Relaxed structures: P42/mnm Ti2N(111) on P-4m2 AlInAs2(112) [zincblende (110)]

3 cells of Ti2N(111) on 2 of AlInAs2(112), with [01-1] along [1-10]; the film is strained by +3.7% and −2.9% in the plane and −0.1% along its normal. The learned potential PET-MAD placed the film on the substrate, for up to three pairs of terminations. DFT then relaxed up to 6 Å on each side of the interface, with the rest of the substrate held and the rest of the film rigid, and the same atoms of each slab alone.

The interface (22 Al, 44 As, 22 In, 36 N and 72 Ti atoms), relaxed in r2SCAN+rVV10:
196
Lattice="5.8546 0 0 0 16.621 0 0 0 50.4" pbc="T T F"
As 4.309 1.824 7.491
As 4.309 10.134 7.491
As 4.106 6.201 7.665
As 4.106 14.512 7.665
In 5.434 4.046 8.252
Al 5.421 8.14 8.297
In 5.434 12.356 8.252
Al 5.421 16.451 8.297
In 2.947 1.926 9.768
Al 2.928 6.101 9.821
As 1.459 8.08 9.815
In 2.947 10.237 9.768
Al 2.928 14.411 9.821
As 1.459 16.39 9.815
As 1.482 4.103 10.008
As 1.482 12.414 10.008
As 4.375 6.022 11.856
As 4.375 14.332 11.856
As 4.35 2.053 12.024
Al 5.842 4.028 11.986
In 5.83 8.201 11.992
As 4.35 10.363 12.024
Al 5.842 12.339 11.986
In 5.83 16.512 11.992
Al 2.927 1.97 14.039
As 1.464 3.958 13.95
In 2.927 6.125 14.039
Al 2.927 10.28 14.039
As 1.464 12.268 13.95
In 2.927 14.435 14.039
As 1.464 8.292 14.129
As 1.464 16.603 14.129
As 4.391 1.895 16.028
As 4.391 10.206 16.028
In 0 4.063 16.117
Al 0 8.218 16.117
In 0 12.373 16.117
Al 0 16.529 16.117
As 4.391 6.23 16.206
As 4.391 14.541 16.206
As 1.464 8.144 18.105
As 1.464 16.454 18.105
In 2.927 2.001 18.195
Al 2.927 6.156 18.195
In 2.927 10.311 18.195
Al 2.927 14.466 18.195
As 1.464 4.168 18.284
As 1.464 12.478 18.284
As 4.391 6.081 20.183
As 4.391 14.392 20.183
Al 0 4.093 20.272
In 0 8.249 20.272
Al 0 12.404 20.272
In 0 16.559 20.272
As 4.391 2.106 20.361
As 4.391 10.416 20.361
Al 2.927 2.031 22.35
As 1.464 4.019 22.261
In 2.927 6.187 22.35
Al 2.927 10.342 22.35
As 1.464 12.33 22.261
In 2.927 14.497 22.35
As 1.464 0.043 22.439
As 1.464 8.354 22.439
As 4.463 1.948 24.277
In 5.843 4.146 24.402
Al 5.756 8.303 24.363
As 4.278 10.268 24.41
In 0 12.335 24.409
Al 0.002 16.55 24.399
As 4.447 14.537 24.521
As 4.341 6.275 24.573
As 1.632 16.528 26.206
As 1.413 8.211 26.272
In 3.022 2.13 26.408
Al 2.905 14.468 26.436
As 1.4 4.196 26.588
Al 2.826 6.226 26.559
As 1.4 12.548 26.596
In 2.946 10.338 26.746
Al 0.578 2.948 28.534
Al 5.729 13.217 28.463
In 0.374 8.355 28.61
In 0.782 16.448 28.618
As 4.803 10.731 28.685
As 3.995 2.788 28.807
As 3.702 6.45 28.838
As 3.378 14.223 28.886
Ti 5.731 1.469 30.603
Ti 1.982 6.925 30.614
Ti 3.324 9.546 30.616
Ti 4.06 12.353 30.564
Ti 2.869 1.617 30.687
N 2.262 11.182 30.746
Ti 5.255 15.096 30.688
N 4.147 0.138 30.836
Ti 4.531 4.449 30.843
N 0.387 5.668 30.799
Ti 1.188 12.823 30.847
Ti 1.478 4.06 30.855
Ti 4.995 7.215 30.855
Ti 2.467 15.495 30.948
Ti 0.504 10.017 30.953
N 1.393 2.295 31.872
N 3.354 7.86 31.853
N 5.337 13.396 31.859
Ti 2.36 11.223 32.838
Ti 4.254 0.174 32.859
Ti 0.364 5.703 32.878
Ti 1.357 0.603 33.019
Ti 5.665 2.855 33.011
N 4.467 4.463 32.972
Ti 3.326 6.129 32.987
Ti 1.728 8.37 32.983
N 0.566 10.013 32.991
Ti 5.311 11.702 33.019
Ti 3.672 13.894 32.966
N 2.505 15.548 33.011
Ti 2.764 3.227 33.183
Ti 4.665 8.815 33.171
Ti 0.752 14.367 33.19
N 5.594 1.138 34.165
N 1.704 6.669 34.157
N 3.654 12.207 34.152
Ti 4.561 4.531 35.078
Ti 0.667 10.063 35.077
Ti 2.616 15.597 35.082
Ti 3.951 1.645 35.282
N 2.811 3.3 35.27
Ti 1.66 4.955 35.303
Ti 0.046 7.185 35.274
N 4.759 8.841 35.264
Ti 3.619 10.503 35.309
Ti 1.989 12.714 35.256
N 0.856 14.384 35.277
Ti 5.569 16.048 35.313
Ti 1.04 2.094 35.477
Ti 2.992 7.634 35.477
Ti 4.943 13.175 35.477
N 0.021 5.484 36.415
N 1.972 11.024 36.415
N 3.924 16.564 36.415
Ti 2.9 3.33 37.356
Ti 4.852 8.87 37.356
Ti 0.949 14.41 37.356
Ti 2.268 0.451 37.533
Ti 4.22 5.991 37.533
Ti 0.317 11.531 37.533
N 1.133 2.118 37.558
Ti 5.853 3.787 37.579
N 3.085 7.658 37.558
Ti 1.95 9.327 37.579
N 5.036 13.198 37.558
Ti 3.901 14.867 37.579
Ti 5.22 0.906 37.761
Ti 1.317 6.446 37.761
Ti 3.269 11.986 37.761
N 4.192 4.295 38.683
N 0.289 9.836 38.683
N 2.241 15.376 38.683
Ti 1.214 2.165 39.587
Ti 3.166 7.706 39.587
Ti 5.117 13.246 39.587
Ti 2.547 4.825 39.826
Ti 4.498 10.366 39.826
Ti 0.596 15.906 39.826
N 5.319 0.95 39.868
Ti 4.17 2.603 39.867
N 1.416 6.49 39.868
Ti 0.267 8.143 39.867
N 3.367 12.031 39.868
Ti 2.218 13.684 39.867
Ti 5.487 5.251 40.019
Ti 1.584 10.791 40.019
Ti 3.536 16.331 40.019
N 2.486 3.101 40.97
N 4.437 8.641 40.97
N 0.534 14.182 40.97
Ti 5.34 0.946 41.959
Ti 2.443 1.383 42.047
Ti 0.821 3.617 42.024
Ti 1.438 6.486 41.959
Ti 4.395 6.923 42.047
Ti 2.772 9.158 42.024
Ti 3.389 12.026 41.959
Ti 0.492 12.463 42.047
Ti 4.724 14.698 42.024
Ti 3.847 4.1 42.159
N 5.516 5.26 42.231
Ti 5.799 9.64 42.159
N 1.613 10.8 42.231
Ti 1.896 15.181 42.159
N 3.565 16.341 42.231
N 0.824 1.922 42.941
N 2.775 7.463 42.941
N 4.727 13.003 42.941

The strained slab of P42/mnm Ti2N(111) alone (36 N and 72 Ti atoms), relaxed in r2SCAN+rVV10:
108
Lattice="5.8546 0 0 0 16.621 0 0 0 25.6" pbc="T T F"
N 4.216 0.127 6.608
N 0.313 5.667 6.608
N 2.265 11.207 6.608
Ti 0.084 1.316 6.675
Ti 2.036 6.856 6.675
Ti 3.988 12.397 6.675
Ti 3.021 1.713 6.843
Ti 1.37 3.987 6.812
Ti 4.973 7.254 6.843
Ti 3.322 9.527 6.812
Ti 1.07 12.794 6.843
Ti 5.273 15.068 6.813
Ti 4.42 4.467 7.014
Ti 0.517 10.007 7.014
Ti 2.469 15.547 7.014
N 1.4 2.29 7.896
N 3.351 7.831 7.896
N 5.303 13.371 7.896
Ti 4.29 0.169 8.829
Ti 0.387 5.709 8.829
Ti 2.338 11.249 8.829
Ti 1.382 0.601 9.046
Ti 5.617 2.823 9.005
N 4.446 4.461 9.041
Ti 3.333 6.142 9.046
Ti 1.714 8.363 9.005
N 0.542 10.001 9.041
Ti 5.285 11.682 9.046
Ti 3.665 13.903 9.005
N 2.494 15.541 9.041
Ti 2.696 3.251 9.22
Ti 4.648 8.792 9.22
Ti 0.745 14.332 9.22
N 5.577 1.115 10.19
N 1.674 6.655 10.19
N 3.625 12.196 10.19
Ti 4.548 4.509 11.106
Ti 0.645 10.049 11.106
Ti 2.596 15.59 11.106
Ti 3.922 1.626 11.292
N 2.789 3.295 11.311
Ti 1.641 4.953 11.335
Ti 0.019 7.166 11.292
N 4.741 8.835 11.311
Ti 3.593 10.494 11.335
Ti 1.97 12.707 11.292
N 0.838 14.375 11.311
Ti 5.544 16.034 11.335
Ti 1.02 2.086 11.505
Ti 2.971 7.626 11.505
Ti 4.923 13.167 11.505
N 0 5.475 12.443
N 1.952 11.016 12.443
N 3.903 16.556 12.443
Ti 2.88 3.322 13.384
Ti 4.831 8.862 13.384
Ti 0.928 14.402 13.384
Ti 2.248 0.443 13.561
N 1.112 2.11 13.586
Ti 5.832 3.779 13.606
Ti 4.199 5.983 13.561
N 3.064 7.65 13.586
Ti 1.929 9.319 13.606
Ti 0.296 11.523 13.561
N 5.016 13.19 13.586
Ti 3.88 14.859 13.606
Ti 5.2 0.898 13.788
Ti 1.297 6.438 13.788
Ti 3.248 11.978 13.788
N 4.172 4.287 14.711
N 0.269 9.828 14.711
N 2.22 15.368 14.711
Ti 1.193 2.157 15.614
Ti 3.145 7.698 15.614
Ti 5.096 13.238 15.614
N 5.298 0.942 15.896
Ti 4.149 2.595 15.895
Ti 2.526 4.817 15.853
N 1.395 6.482 15.896
Ti 0.246 8.135 15.895
Ti 4.478 10.358 15.853
N 3.347 12.023 15.896
Ti 2.197 13.676 15.895
Ti 0.575 15.898 15.853
Ti 5.466 5.243 16.046
Ti 1.563 10.783 16.046
Ti 3.515 16.323 16.046
N 2.465 3.093 16.998
N 4.416 8.633 16.998
N 0.513 14.174 16.998
Ti 5.32 0.938 17.986
Ti 1.417 6.478 17.986
Ti 3.368 12.018 17.986
Ti 2.422 1.375 18.074
Ti 0.8 3.609 18.051
Ti 4.374 6.915 18.074
Ti 2.751 9.15 18.051
Ti 0.471 12.455 18.074
Ti 4.703 14.69 18.051
Ti 3.827 4.092 18.187
Ti 5.778 9.632 18.187
Ti 1.875 15.173 18.187
N 5.496 5.252 18.259
N 1.593 10.792 18.259
N 3.544 16.333 18.259
N 0.803 1.914 18.968
N 2.755 7.455 18.968
N 4.706 12.995 18.968

The interface (22 Al, 44 As, 22 In, 36 N and 72 Ti atoms), relaxed in r2SCAN+rVV10:
196
Lattice="5.8546 0 0 0 16.621 0 0 0 48" pbc="T T F"
As 4.309 1.824 6.526
As 4.309 10.134 6.526
As 4.106 6.201 6.7
As 4.106 14.512 6.7
In 5.434 4.046 7.288
Al 5.421 8.14 7.332
In 5.434 12.356 7.288
Al 5.421 16.451 7.332
In 2.947 1.926 8.804
In 2.947 10.237 8.804
Al 2.928 6.101 8.857
As 1.459 8.08 8.85
Al 2.928 14.411 8.857
As 1.459 16.39 8.85
As 1.482 4.103 9.044
As 1.482 12.414 9.044
As 4.375 6.022 10.891
As 4.375 14.332 10.891
Al 5.842 4.028 11.021
In 5.83 8.201 11.027
Al 5.842 12.339 11.021
In 5.83 16.512 11.027
As 4.35 2.053 11.06
As 4.35 10.363 11.06
As 1.464 3.958 12.986
As 1.464 12.268 12.986
Al 2.927 1.97 13.075
In 2.927 6.125 13.075
Al 2.927 10.28 13.075
In 2.927 14.435 13.075
As 1.464 8.292 13.164
As 1.464 16.603 13.164
As 4.391 1.895 15.063
As 4.391 10.206 15.063
In 0 4.063 15.152
As 4.391 6.23 15.241
Al 0 8.218 15.152
In 0 12.373 15.152
As 4.391 14.541 15.241
Al 0 16.529 15.152
As 1.464 8.144 17.141
As 1.464 16.454 17.141
In 2.927 2.001 17.23
Al 2.927 6.156 17.23
In 2.927 10.311 17.23
Al 2.927 14.466 17.23
As 1.464 4.168 17.319
As 1.464 12.478 17.319
As 4.391 6.081 19.218
As 4.391 14.392 19.218
Al 0 4.093 19.307
In 0 8.249 19.307
Al 0 12.404 19.307
In 0 16.559 19.307
As 4.391 2.106 19.397
As 4.391 10.416 19.397
As 1.464 4.019 21.296
As 1.464 12.33 21.296
Al 2.927 2.031 21.385
In 2.927 6.187 21.385
Al 2.927 10.342 21.385
In 2.927 14.497 21.385
As 1.464 0.043 21.474
As 1.464 8.354 21.474
As 4.394 1.971 23.324
Al 5.754 16.59 23.352
In 0.037 4.109 23.468
As 4.441 6.274 23.549
Al 0.02 8.279 23.488
As 4.345 10.252 23.451
In 0.006 12.379 23.477
As 4.375 14.559 23.548
As 1.311 16.595 25.303
As 1.593 8.123 25.434
Al 2.723 14.633 25.383
In 3 1.956 25.512
As 1.629 4.164 25.537
Al 3.102 6.129 25.615
In 2.924 10.374 25.713
As 1.37 12.585 25.716
Al 5.338 12.826 27.372
Al 0.395 3.588 27.528
As 4.595 5.797 27.567
As 3.727 14.735 27.567
In 0.19 16.407 27.629
As 4.399 2.074 27.73
In 0.316 8.072 27.657
As 4.624 10.514 27.784
N 1.329 2.702 28.912
N 5.542 13.216 29.142
N 3.154 7.925 29.248
Ti 4.421 4.483 29.778
Ti 0.486 10.02 29.834
Ti 2.487 15.598 29.791
Ti 2.955 1.827 29.926
Ti 4.851 7.254 29.979
Ti 3.393 9.634 29.974
N 2.16 11.208 29.986
Ti 5.266 15.083 30.021
N 4.116 0.155 30.09
Ti 0.036 1.432 30.067
N 0.238 5.663 30.076
Ti 3.994 12.427 30.128
Ti 1.877 6.939 30.203
Ti 1.136 12.878 30.227
Ti 1.349 4.052 30.259
N 3.08 3.509 31.102
N 4.994 9.038 31.079
N 1.118 14.664 31.105
Ti 4.12 0.163 32.082
Ti 0.162 5.702 32.145
Ti 2.187 11.181 32.113
N 0.017 1.37 32.222
Ti 4.741 3.036 32.202
Ti 0.769 8.554 32.249
Ti 5.083 10.798 32.227
N 3.931 12.451 32.228
Ti 2.801 14.126 32.212
Ti 3.102 5.253 32.256
N 1.949 6.922 32.258
Ti 1.169 16.341 32.251
Ti 1.788 2.536 32.489
Ti 3.702 8.147 32.498
Ti 5.667 13.693 32.502
N 4.725 4.706 33.416
N 0.827 10.258 33.413
N 2.793 15.799 33.407
Ti 5.768 1.326 34.338
Ti 3.814 12.4 34.332
Ti 1.86 6.861 34.353
N 1.676 2.541 34.548
Ti 0.54 4.208 34.523
N 3.627 8.081 34.548
Ti 2.492 9.749 34.523
N 5.579 13.622 34.548
Ti 4.444 15.289 34.523
Ti 2.811 0.872 34.569
Ti 4.762 6.413 34.569
Ti 0.859 11.953 34.569
Ti 3.443 3.753 34.751
Ti 5.394 9.293 34.751
Ti 1.491 14.834 34.751
N 4.462 0.364 35.688
N 0.559 5.904 35.688
N 2.511 11.444 35.688
Ti 1.583 2.518 36.63
Ti 3.534 8.058 36.63
Ti 5.486 13.598 36.63
N 3.35 3.729 36.832
Ti 2.215 5.397 36.807
N 5.301 9.27 36.832
Ti 4.166 10.937 36.807
N 1.398 14.81 36.832
Ti 0.263 16.477 36.807
Ti 4.485 2.061 36.852
Ti 0.582 7.601 36.852
Ti 2.533 13.141 36.852
Ti 5.123 4.943 37.036
Ti 1.22 10.483 37.036
Ti 3.172 16.023 37.036
N 0.29 1.55 37.955
N 2.242 7.091 37.955
N 4.194 12.631 37.955
Ti 3.268 3.691 38.91
Ti 5.22 9.232 38.91
Ti 1.317 14.772 38.91
Ti 1.944 1.032 39.075
Ti 0.323 3.24 39.128
N 5.013 4.89 39.114
Ti 3.896 6.572 39.075
Ti 2.275 8.78 39.128
N 1.11 10.431 39.114
Ti 5.848 12.112 39.075
Ti 4.226 14.321 39.128
N 3.062 15.971 39.114
Ti 4.849 0.583 39.282
Ti 0.946 6.123 39.282
Ti 2.898 11.664 39.282
N 1.981 2.723 40.235
N 3.933 8.263 40.235
N 0.03 13.803 40.235
Ti 4.986 4.902 41.152
Ti 1.083 10.442 41.152
Ti 3.034 15.982 41.152
Ti 3.634 2.154 41.275
Ti 1.948 4.425 41.318
Ti 5.585 7.694 41.275
Ti 3.899 9.965 41.318
Ti 1.682 13.235 41.275
Ti 5.851 15.505 41.318
N 4.779 0.547 41.509
Ti 0.661 1.717 41.461
N 0.876 6.088 41.509
Ti 2.612 7.257 41.461
N 2.827 11.628 41.509
Ti 4.564 12.797 41.461

The strained slab of P42/mnm Ti2N(111) alone (36 N and 72 Ti atoms), relaxed in r2SCAN+rVV10:
108
Lattice="5.8546 0 0 0 16.621 0 0 0 25.6" pbc="T T F"
N 1.389 2.335 6.674
N 3.34 7.875 6.674
N 5.292 13.416 6.674
N 4.119 0.134 7.325
N 0.216 5.675 7.325
N 2.167 11.215 7.325
Ti 4.381 4.515 7.373
Ti 0.478 10.055 7.373
Ti 2.43 15.596 7.373
Ti 3.038 1.818 7.515
Ti 1.4 4.056 7.543
Ti 4.99 7.358 7.515
Ti 3.352 9.597 7.543
Ti 1.087 12.899 7.515
Ti 5.303 15.137 7.543
Ti 0.035 1.352 7.59
Ti 1.987 6.893 7.59
Ti 3.938 12.433 7.59
N 3.044 3.523 8.593
N 4.996 9.064 8.593
N 1.093 14.604 8.593
Ti 4.085 0.124 9.538
Ti 0.182 5.664 9.538
Ti 2.134 11.205 9.537
N 0.019 1.368 9.687
Ti 4.719 3.012 9.691
Ti 3.095 5.241 9.736
N 1.971 6.908 9.687
Ti 0.816 8.552 9.691
Ti 5.047 10.782 9.736
N 3.922 12.448 9.687
Ti 2.768 14.093 9.691
Ti 1.144 16.322 9.736
Ti 1.777 2.579 9.991
Ti 3.728 8.119 9.991
Ti 5.68 13.659 9.991
N 4.743 4.709 10.885
N 0.84 10.25 10.885
N 2.792 15.79 10.885
Ti 5.765 1.316 11.805
Ti 1.862 6.856 11.805
Ti 3.814 12.397 11.805
Ti 2.82 0.868 12.031
N 1.685 2.537 12.01
Ti 0.549 4.204 11.985
Ti 4.771 6.408 12.031
N 3.636 8.077 12.01
Ti 2.501 9.744 11.985
Ti 0.868 11.949 12.031
N 5.588 13.617 12.01
Ti 4.453 15.285 11.985
Ti 3.452 3.749 12.213
Ti 5.403 9.289 12.213
Ti 1.5 14.83 12.213
N 4.471 0.359 13.151
N 0.568 5.9 13.151
N 2.52 11.44 13.151
Ti 1.592 2.513 14.092
Ti 3.543 8.053 14.092
Ti 5.495 13.594 14.092
Ti 4.494 2.056 14.314
N 3.359 3.725 14.294
Ti 2.224 5.392 14.269
Ti 0.591 7.597 14.314
N 5.311 9.265 14.294
Ti 4.175 10.933 14.269
Ti 2.543 13.137 14.314
N 1.408 14.806 14.294
Ti 0.272 16.473 14.269
Ti 5.132 4.938 14.498
Ti 1.229 10.479 14.498
Ti 3.181 16.019 14.498
N 0.3 1.546 15.417
N 2.251 7.087 15.417
N 4.203 12.627 15.417
Ti 3.277 3.687 16.372
Ti 5.229 9.227 16.372
Ti 1.326 14.768 16.372
Ti 1.954 1.027 16.537
Ti 3.905 6.568 16.537
Ti 0.002 12.108 16.537
Ti 0.332 3.236 16.59
N 5.022 4.886 16.576
Ti 2.284 8.776 16.59
N 1.119 10.426 16.576
Ti 4.235 14.316 16.59
N 3.071 15.967 16.576
Ti 4.858 0.579 16.745
Ti 0.955 6.119 16.745
Ti 2.907 11.659 16.745
N 1.99 2.719 17.698
N 3.942 8.259 17.698
N 0.039 13.799 17.698
Ti 4.995 4.897 18.614
Ti 1.092 10.438 18.614
Ti 3.043 15.978 18.614
Ti 3.643 2.15 18.737
Ti 5.595 7.69 18.737
Ti 1.691 13.23 18.737
Ti 1.957 4.42 18.78
Ti 3.908 9.96 18.78
Ti 0.005 15.501 18.78
Ti 0.67 1.712 18.923
Ti 2.621 7.253 18.923
Ti 4.573 12.793 18.923
N 4.788 0.543 18.971
N 0.885 6.083 18.971
N 2.836 11.624 18.971
